Relaxed structures: P42/mnm SnO2(100) on R-3c FeBO3(10-11)

3 cells of SnO2(100) on 2 of FeBO3(10-11), with [010] along [1-210]; the film is strained by +3.5% and −2.9% in the plane and +0.0% along its normal. The learned potential PET-MAD placed the film on the substrate, for up to three pairs of terminations. DFT then relaxed up to 6 Å on each side of the interface, with the rest of the substrate held and the rest of the film rigid, and the same atoms of each slab alone.

The interface (18 B, 18 Fe, 102 O and 24 Sn atoms), relaxed in r2SCAN+rVV10:
162
Lattice="4.6139 0 0 0 9.9488 0 0 0 50.4" pbc="T T F"
O 3.034 3.525 6.809
O 0.846 1.069 7.247
Fe 4.577 2.695 7.344
O 3.377 9.791 7.669
B 2.388 4.118 7.845
O 0.989 4.207 7.821
B 0.042 0.102 7.935
O 1.51 6.727 8.695
Fe 2.294 0.663 8.927
O 3.786 2.031 8.938
O 3.058 4.554 8.999
Fe 0.046 5.666 9.043
O 0.727 9.524 9.039
O 3.618 7.212 9.73
B 2.218 7.149 9.758
O 1.348 2.278 9.868
B 4.589 2.276 10.001
O 3.011 9.879 10.616
O 0.692 4.852 10.653
Fe 4.599 8.665 10.725
Fe 2.308 3.722 10.838
O 1.585 7.507 10.965
O 3.922 2.602 11.143
O 0.922 0.265 11.738
O 3.227 5.248 11.74
B 2.301 0.241 11.765
B 4.606 5.213 11.786
O 1.617 2.956 12.529
O 3.925 7.931 12.529
Fe 0 1.765 12.717
Fe 2.307 6.739 12.717
O 2.996 0.573 12.906
O 0.689 5.548 12.906
B 2.307 3.276 13.68
O 3.686 3.276 13.68
B 0 8.25 13.68
O 1.379 8.25 13.68
O 0.689 1.004 14.454
O 2.996 5.978 14.454
Fe 0 4.787 14.642
Fe 2.307 9.761 14.642
O 1.617 3.596 14.83
O 3.925 8.57 14.83
B 0 1.324 15.605
O 3.235 1.324 15.605
O 0.928 6.298 15.605
B 2.307 6.298 15.605
O 3.925 4.026 16.379
O 1.617 9 16.379
Fe 2.307 2.835 16.567
Fe 0 7.809 16.567
O 0.689 1.643 16.755
O 2.996 6.618 16.755
B 0 4.346 17.53
O 1.379 4.346 17.53
B 2.307 9.32 17.53
O 3.686 9.32 17.53
O 2.996 2.074 18.304
O 0.689 7.048 18.304
Fe 0 0.882 18.492
Fe 2.307 5.857 18.492
O 3.925 4.665 18.68
O 1.617 9.64 18.68
B 2.291 2.4 19.422
O 0.922 2.385 19.452
B 0.015 7.375 19.47
O 3.248 7.37 19.484
O 1.617 5.088 20.169
O 3.918 0.104 20.257
Fe 4.611 3.94 20.398
Fe 2.317 8.862 20.484
O 2.998 2.736 20.555
O 0.7 7.694 20.622
B 2.313 5.449 21.293
O 3.674 5.425 21.348
B 4.573 0.436 21.436
O 1.348 0.383 21.467
O 0.732 3.117 22.104
Fe 2.361 1.883 22.172
O 3.017 8.198 22.337
O 1.582 5.771 22.42
Fe 4.605 7.035 22.446
O 3.896 0.863 22.521
B 4.591 3.264 23.229
O 3.212 3.355 23.157
B 2.313 8.321 23.536
O 0.979 8.234 23.561
Fe 2.248 4.798 23.874
O 3.931 6.044 23.988
O 0.589 3.455 24.432
O 2.974 8.417 24.802
O 2.979 1.567 25.104
O 2.602 4.778 25.659
Sn 3.812 6.539 25.924
Sn 3.753 9.916 25.944
Sn 3.869 3.16 26.035
O 0.169 8.235 26.672
O 0.27 1.515 26.819
O 0.169 4.92 26.854
O 2.459 6.653 27.415
O 2.469 9.823 27.483
O 2.572 3.154 27.61
Sn 1.598 4.885 28.272
Sn 1.499 8.209 28.334
Sn 1.551 1.556 28.375
O 0.613 3.234 29.214
O 0.618 6.545 29.193
O 0.601 9.849 29.214
O 2.927 1.547 29.843
O 2.935 4.903 29.79
O 2.929 8.201 29.8
Sn 3.841 3.224 30.699
Sn 3.841 6.54 30.699
Sn 3.841 9.856 30.699
O 0.102 1.571 31.632
O 0.102 4.887 31.632
O 0.102 8.204 31.632
O 2.41 3.229 32.144
O 2.41 6.546 32.144
O 2.41 9.862 32.144
Sn 1.534 1.566 33.075
Sn 1.534 4.882 33.075
Sn 1.534 8.198 33.075
O 0.656 3.219 34.006
O 0.656 6.535 34.006
O 0.656 9.852 34.006
O 2.963 1.561 34.522
O 2.963 4.877 34.522
O 2.963 8.193 34.522
Sn 3.841 3.224 35.452
Sn 3.841 6.54 35.452
Sn 3.841 9.856 35.452
O 0.102 1.571 36.385
O 0.102 4.887 36.385
O 0.102 8.204 36.385
O 2.41 3.229 36.897
O 2.41 6.546 36.897
O 2.41 9.862 36.897
Sn 1.534 1.566 37.828
Sn 1.534 4.882 37.828
Sn 1.534 8.198 37.828
O 0.64 3.224 38.733
O 0.64 6.54 38.733
O 0.64 9.857 38.733
O 2.943 1.567 39.293
O 2.943 4.884 39.293
O 2.943 8.2 39.293
Sn 3.847 3.225 40.197
Sn 3.847 6.541 40.197
Sn 3.847 9.857 40.197
O 0.169 1.568 41.074
O 0.169 4.884 41.074
O 0.169 8.2 41.074
O 2.546 3.226 41.743
O 2.546 6.542 41.743
O 2.546 9.859 41.743
Sn 1.467 1.567 42.614
Sn 1.467 4.883 42.614
Sn 1.467 8.2 42.614
O 0.872 3.224 43.618
O 0.872 6.541 43.618
O 0.872 9.857 43.618

The strained slab of P42/mnm SnO2(100) alone (48 O and 24 Sn atoms), relaxed in r2SCAN+rVV10:
72
Lattice="4.6139 0 0 0 9.9488 0 0 0 32" pbc="T T F"
O 3.164 1.573 6.653
O 3.164 4.889 6.653
O 3.164 8.206 6.653
Sn 3.768 3.231 7.655
Sn 3.768 6.548 7.655
Sn 3.768 9.864 7.654
O 0.238 1.573 8.521
O 0.237 4.89 8.522
O 0.237 8.206 8.522
O 2.474 3.231 9.189
O 2.475 6.548 9.189
O 2.474 9.864 9.188
Sn 1.535 1.573 10.069
Sn 1.535 4.889 10.069
Sn 1.535 8.206 10.069
O 0.632 3.232 10.972
O 0.631 6.548 10.972
O 0.632 9.864 10.972
O 2.943 1.572 11.528
O 2.943 4.888 11.528
O 2.944 8.204 11.528
Sn 3.837 3.229 12.436
Sn 3.837 6.546 12.436
Sn 3.837 9.862 12.436
O 0.098 1.577 13.369
O 0.098 4.893 13.369
O 0.098 8.209 13.369
O 2.406 3.235 13.881
O 2.406 6.551 13.881
O 2.406 9.868 13.881
Sn 1.53 1.571 14.812
Sn 1.53 4.888 14.812
Sn 1.53 8.204 14.812
O 0.653 3.225 15.743
O 0.653 6.541 15.743
O 0.653 9.857 15.743
O 2.959 1.567 16.259
O 2.959 4.883 16.259
O 2.959 8.199 16.259
Sn 3.837 3.229 17.189
Sn 3.837 6.546 17.189
Sn 3.837 9.862 17.189
O 0.098 1.577 18.122
O 0.098 4.893 18.122
O 0.098 8.209 18.122
O 2.406 3.235 18.634
O 2.406 6.551 18.634
O 2.406 9.868 18.634
Sn 1.53 1.571 19.565
Sn 1.53 4.888 19.565
Sn 1.53 8.204 19.565
O 0.636 3.23 20.47
O 0.636 6.546 20.47
O 0.636 9.863 20.47
O 2.94 1.573 21.03
O 2.94 4.889 21.03
O 2.94 8.206 21.03
Sn 3.844 3.231 21.935
Sn 3.844 6.547 21.935
Sn 3.844 9.863 21.935
O 0.166 1.573 22.812
O 0.166 4.89 22.812
O 0.166 8.206 22.812
O 2.543 3.232 23.48
O 2.543 6.548 23.48
O 2.543 9.864 23.48
Sn 1.463 1.573 24.351
Sn 1.463 4.889 24.351
Sn 1.463 8.205 24.351
O 0.868 3.23 25.355
O 0.868 6.546 25.355
O 0.868 9.863 25.355
